Relaxed surfaces of K2BeSiS4 (Fddd)

Miller indices refer to the conventional cell with roughly a = 5.4 Å, b = 12.9 Å, c = 22.4 Å. A slab's termination, or an adsorbate's site, needn't be the most stable one. Unless it was free, the lattice is the bulk crystal's, which may come from another functional.

A (011) slab (4 Be, 8 K, 16 S and 4 Si atoms), relaxed in r2SCAN:
32
Lattice="5.4005 0 0 0 12.9198 0 0 0 25.1655" pbc="T T F"
K 4.821 5.269 8.103
K 3.28 11.729 8.103
S 3.304 2.192 8.183
S 4.796 8.652 8.183
S 0.577 0.112 9.322
S 2.124 6.572 9.322
Be 1.953 1.708 9.745
Si 4.65 1.712 9.739
Be 0.748 8.168 9.745
Si 3.451 8.172 9.739
S 0.584 3.271 10.274
S 2.116 9.731 10.274
S 3.323 1.205 11.315
S 4.778 7.665 11.315
K 3.295 4.641 11.844
K 4.805 11.101 11.844
K 0.595 1.868 13.322
K 2.105 8.328 13.322
S 0.623 5.304 13.85
S 2.077 11.764 13.85
S 3.285 3.238 14.892
S 4.816 9.698 14.892
Si 1.949 4.797 15.426
Be 4.653 4.801 15.42
Si 0.751 11.257 15.426
Be 3.448 11.261 15.42
S 3.277 6.396 15.843
S 4.824 12.856 15.843
S 0.604 4.317 16.983
S 2.096 10.777 16.983
K 2.121 1.24 17.062
K 0.579 7.7 17.062

A (001) slab (2 Be, 4 K, 8 S and 2 Si atoms), relaxed in r2SCAN:
16
Lattice="5.4005 0 0 2.7003 6.4477 0 0 0 24.3025" pbc="T T F"
K 3.375 4.836 7.951
S 3.376 0.435 8.192
S 6.075 2.789 8.192
Si 4.725 1.612 9.319
Be 2.025 1.612 9.356
S 0.644 0.45 10.509
S 3.407 2.773 10.509
K 6.076 4.836 10.954
K 4.725 1.612 13.349
S 1.994 3.674 13.793
S 4.757 5.997 13.793
Be 3.375 4.836 14.946
Si 6.076 4.836 14.984
S 4.726 3.659 16.11
S 7.425 6.013 16.11
K 2.025 1.612 16.352

A (133) slab (8 Be, 16 K, 32 S and 8 Si atoms), relaxed in r2SCAN with the first 30 atoms held:
64
Lattice="10.3535 0 0 -4.0153 12.28 0 0 0 27.0586" pbc="T T F"
S -0.023 6.756 11.251
S 3.507 6.69 11.399
K 6.919 7.094 11.492
Be -1.322 11.455 11.613
K 4.806 3.536 11.734
S 8.187 3.931 11.849
S 0.898 0.261 12.04
S 1.425 3.884 11.952
S 4.489 0.214 12.143
K 7.87 0.609 12.259
Be -0.371 4.97 12.379
K 1.742 9.331 12.5
S 5.154 9.735 12.593
S -1.67 9.669 12.741
Si -3.435 10.764 13.146
Si 7.87 4.279 13.913
S 6.105 5.375 14.317
S -0.718 5.308 14.465
K 2.693 5.712 14.558
Be 4.806 10.074 14.679
K 0.581 2.155 14.8
S 3.962 2.549 14.915
S 7.553 2.502 15.019
S 3.01 11.159 15.106
S 6.602 11.113 15.21
K -0.371 11.507 15.325
Be 5.757 3.588 15.446
K -2.483 7.949 15.566
S 0.928 8.354 15.66
S 4.459 8.287 15.808
S -2.508 7.859 7.87
Si 6.016 7.12 8.148
S 4.261 8.157 8.17
K 0.678 8.559 8.567
S 8.917 1.357 8.79
K 8.771 4.451 8.755
S 2.026 5.358 8.755
S 5.627 5.257 8.898
Be 7.112 0.724 8.973
S 5.276 1.699 9.053
K 1.631 1.936 9.3
Be 3.789 6.352 9.298
K 5.904 10.784 9.362
S -1.002 11.192 9.52
S 2.555 11.056 9.667
Si 0.795 12.186 10.063
Si 1.732 5.654 10.835
Si 2.704 9.389 16.224
Si 3.64 2.858 16.996
S 1.881 3.988 17.392
S 5.437 3.851 17.539
K 8.885 4.26 17.696
K 6.82 0.828 17.759
Be 0.646 8.691 17.76
S 3.175 1.064 18.005
Be 1.339 2.039 18.086
S -1.192 9.786 18.16
S 9.888 1.407 18.269
S 2.41 9.685 18.304
K 6.018 10.592 18.304
K 3.758 6.484 18.492
S 0.175 6.886 18.888
Si -1.581 7.923 18.911
S 6.944 7.184 19.189

A (157) slab (12 Be, 24 K, 48 S and 12 Si atoms), relaxed in r2SCAN with the first 38 atoms held:
96
Lattice="14.0031 0 0 -2.2382 14.7936 0 0 0 26.6397" pbc="T T F"
K 4.432 4.799 11.219
Be 5.611 10.079 11.203
S 7.562 6.189 11.332
S 12.379 0.33 11.544
K 1.506 1.719 11.657
Be 12.092 11.233 11.673
S 4.842 1.517 12.028
S -0.973 13.132 11.988
K 7.987 2.873 12.128
Si 4.569 12.386 12.144
S 10.096 11.674 12.313
S 5.523 14.252 12.444
K 9.871 8.26 12.63
Si 11.05 13.54 12.614
S -0.987 9.616 12.73
S 2.589 12.794 12.77
K 2.349 9.413 13.101
Be 3.528 14.693 13.085
S 5.479 10.803 13.214
S 10.296 4.943 13.426
K -0.577 6.333 13.539
Be 12.247 1.053 13.555
S 13.186 2.952 13.87
S 2.759 6.13 13.91
Si 4.725 2.206 14.026
K 5.904 7.487 14.01
S 10.252 1.494 14.195
S 5.679 4.072 14.326
Si 11.206 3.36 14.496
K 7.788 12.873 14.512
S 10.933 14.23 14.612
S 2.745 2.614 14.652
Be 3.683 4.513 14.967
K 0.266 14.027 14.983
S 5.634 0.623 15.096
S 8.213 9.557 15.308
Be 10.164 5.667 15.437
K 11.344 10.947 15.421
S 0.486 5.9 7.793
K 3.456 7.072 8.074
S 6.861 7.027 8.248
Be 2.438 1.851 8.419
S 3.319 3.737 8.366
S 0.4 2.355 8.573
K 9.955 8.257 8.577
S 3.138 0.066 8.651
S 9.746 4.872 8.745
Si 8.759 3.086 8.768
Si 1.311 4.266 8.826
S 9.55 1.262 8.897
K -1.978 14.012 8.976
S 6.777 3.509 9.055
K 6.128 0.337 9.317
Be 7.707 5.457 9.331
S 12.204 10.537 9.667
Be 0.279 6.617 9.751
K 1.301 11.981 9.87
S 1.154 8.562 10.138
S 4.711 11.708 10.14
Si 6.676 7.78 10.222
S 12.241 7.055 10.419
K 7.734 13.027 10.453
K 12.153 3.635 10.579
S 7.638 9.629 10.576
Si -0.839 8.94 10.712
S 1.143 4.977 10.84
S 4.698 8.175 10.865
S 11.077 7.571 15.775
S 0.629 10.769 15.8
Si 2.611 6.807 15.927
S 8.137 6.117 16.064
K 3.622 12.111 16.061
K 8.041 2.719 16.187
S 3.534 8.691 16.221
Si 9.099 7.966 16.417
S 11.064 4.038 16.5
S 0.618 7.184 16.501
K 0.471 3.766 16.77
Be 1.493 9.129 16.889
S 3.571 5.209 16.972
K 11.886 0.616 17.322
Be 8.068 10.289 17.309
S 8.999 12.238 17.585
K 3.75 1.734 17.664
S 6.225 14.484 17.742
Si 0.461 11.48 17.814
S 6.029 10.875 17.894
Si 7.016 12.66 17.872
S 0.872 0.886 17.989
K 5.82 7.489 18.062
S 1.372 13.391 18.067
Be -0.666 13.895 18.221
S -1.546 12.009 18.274
S 8.914 8.719 18.392
K 12.32 8.674 18.566
S 1.286 9.846 18.847

A (131) slab (8 Be, 16 K, 32 S and 8 Si atoms), relaxed in r2SCAN with the first 24 atoms held:
64
Lattice="10.3535 0 0 2.1127 11.3215 0 0 0 28.5387" pbc="T T F"
K 6.709 1.088 11.957
S 10.09 1.499 11.962
S 3.328 1.482 12.074
Be 1.532 2.643 12.191
Be 6.709 8.179 13.022
S 4.913 9.34 13.139
S 8.505 9.323 13.251
K 11.886 9.734 13.256
Si 9.773 2.393 13.854
S 8.008 3.558 13.946
S 1.184 3.534 14.107
K 4.596 3.948 14.087
S 2.831 6.789 14.432
K 9.773 6.374 14.452
S 6.361 6.765 14.592
Si 4.596 7.929 14.685
K 2.483 0.589 15.283
S 5.864 1 15.287
S 9.456 0.983 15.4
Be 7.66 2.143 15.517
Be 2.483 7.679 16.348
S 11.041 8.84 16.465
S 4.279 8.823 16.577
K 7.66 9.234 16.582
S 4.626 8.497 7.389
S 11.409 7.754 7.796
K 6.868 6.271 7.931
Si 2.814 8.677 8.203
S 7.741 3.378 8.449
K 10.294 1.736 8.732
S 4.354 1.977 8.734
Be 5.99 3.141 9.197
Be 10.935 8.742 9.638
S 9.21 9.934 9.794
S 2.483 9.854 9.874
K 5.836 10.316 9.911
Si 3.668 2.883 10.511
S 1.824 3.927 10.509
S 5.332 4.164 10.921
K 8.874 4.612 11.012
S 7.066 7.378 11.062
K 3.452 6.739 11.205
S 10.618 7.356 11.242
Si 8.842 8.518 11.32
Si 5.527 1.804 17.219
S 3.751 2.967 17.297
K 10.917 3.583 17.334
S 7.303 2.945 17.477
K 5.495 5.71 17.526
S 9.037 6.158 17.618
S 2.191 6.395 18.029
Si 10.701 7.439 18.027
K 8.533 0.006 18.628
S 5.159 0.388 18.745
S 1.533 0.468 18.665
Be 3.434 1.58 18.901
Be 8.379 7.181 19.342
S 10.015 8.345 19.805
K 4.075 8.587 19.806
S 6.628 6.945 20.09
Si 1.201 1.645 20.335
K 7.5 4.051 20.608
S 2.96 2.568 20.742
S 9.743 1.825 21.15

A (111) slab (6 Be, 12 K, 24 S and 6 Si atoms), relaxed in r2SCAN with the first 20 atoms held:
48
Lattice="6.9903 0 0 1.0431 11.4696 0 0 0 29.9448" pbc="T T F"
K 1.748 9.731 12.275
S 3.656 6.89 12.44
S 2.291 3.498 12.642
K 4.2 0.657 12.808
Si 0.704 2.191 13.149
S 5.801 8.97 13.823
K 0.704 6.121 14.023
S 6.108 3.16 14.162
Be 4.2 7.656 14.365
S 1.263 0.69 14.532
S 2.598 8.616 15.413
Be 6.652 1.65 15.58
S 4.743 6.146 15.783
K 3.157 3.185 15.922
S 5.05 0.336 16.122
Si 3.157 7.115 16.796
K 6.652 8.65 17.137
S 1.57 5.808 17.302
S 7.195 2.416 17.505
K 3.157 11.044 17.67
S 4.499 4.594 7.788
K 6.266 1.201 8.227
Si 3.081 3.563 8.717
S 0.946 9.784 8.748
K 2.734 7.371 9.026
S 1.203 4.193 9.227
S 3.387 1.789 9.705
Be 6.586 8.991 9.801
S 4.766 9.7 10.539
Be 1.716 2.702 10.738
S 6.849 7.209 10.952
K 5.373 4.36 11.184
S 0.146 1.416 11.263
Si 5.248 8.189 11.93
Si 5.604 1.118 18.015
S 3.715 7.89 18.681
K 5.479 4.946 18.761
S 4.002 2.097 18.992
Be 2.145 6.604 19.207
S 7.128 11.076 19.406
Be 4.266 0.315 20.144
S 7.464 7.517 20.24
S 2.658 5.113 20.718
K 1.127 1.935 20.919
Si 0.781 5.743 21.228
S 3.958 10.991 21.197
K 4.585 8.105 21.717
S 6.353 4.712 22.157

A (103) slab (10 Be, 20 K, 40 S and 10 Si atoms), relaxed in r2SCAN with the first 24 atoms held:
80
Lattice="12.8954 0 0 0 13.8192 0 0 0 25.164" pbc="T T F"
S 0.449 4.41 10.821
S 9.222 4.387 10.789
S 5.998 11.32 10.821
S 10.121 11.297 10.789
S 2.775 2.522 12.187
S 6.897 2.499 12.155
S 3.673 9.432 12.187
S 12.446 9.409 12.155
K 11.283 2.181 12.41
K 8.06 9.091 12.41
Si 1.612 4.246 12.582
Be 8.06 4.246 12.582
Si 4.836 11.156 12.582
Be 11.283 11.156 12.582
K 11.283 6.311 12.754
K 8.06 13.221 12.754
S 2.775 5.97 12.977
S 6.897 5.993 13.009
S 3.673 12.88 12.977
S 12.446 12.903 13.009
S 0.449 4.082 14.343
S 5.998 10.992 14.343
S 9.222 4.105 14.375
S 10.121 11.015 14.375
S 11.109 6.183 7.302
S 8.235 13.093 7.302
S 4.359 6.044 7.545
S 2.089 12.954 7.545
K 1.202 6.819 7.966
K 5.246 13.729 7.966
K 8.096 5.729 8.094
K 11.247 12.639 8.094
Be 8.312 0.741 8.52
Be 11.031 7.651 8.52
Si 1.747 0.801 8.588
S 7.184 2.52 8.558
S 2.783 2.556 8.609
K 11.311 3.412 8.598
Si 4.701 7.71 8.588
S 12.16 9.43 8.558
S 3.665 9.466 8.609
K 8.033 10.322 8.598
S 0.28 0.91 10.006
S 6.167 7.82 10.006
S 9.445 0.916 10.24
S 9.898 7.825 10.24
Si 8.145 2.592 10.455
Be 1.605 2.662 10.468
Si 11.198 9.501 10.455
Be 4.843 9.571 10.468
K 4.851 4.482 10.58
K 1.597 11.392 10.58
K 4.851 4.01 14.584
K 1.597 10.92 14.584
Be 1.605 5.831 14.696
Si 8.145 5.901 14.709
Be 4.843 12.74 14.696
Si 11.198 12.81 14.709
S 9.898 0.667 14.924
S 9.445 7.577 14.924
S 6.167 0.673 15.158
S 0.28 7.582 15.158
Si 4.701 0.782 16.576
Be 11.031 0.842 16.644
K 11.311 5.08 16.566
S 2.783 5.937 16.555
S 7.184 5.972 16.606
Si 1.747 7.692 16.576
Be 8.312 7.751 16.644
K 8.033 11.99 16.566
S 3.665 12.846 16.555
S 12.16 12.882 16.606
K 8.096 2.764 17.07
K 11.247 9.673 17.07
K 1.202 1.673 17.198
K 5.246 8.583 17.198
S 4.359 2.448 17.619
S 2.089 9.358 17.619
S 11.109 2.309 17.862
S 8.235 9.219 17.862
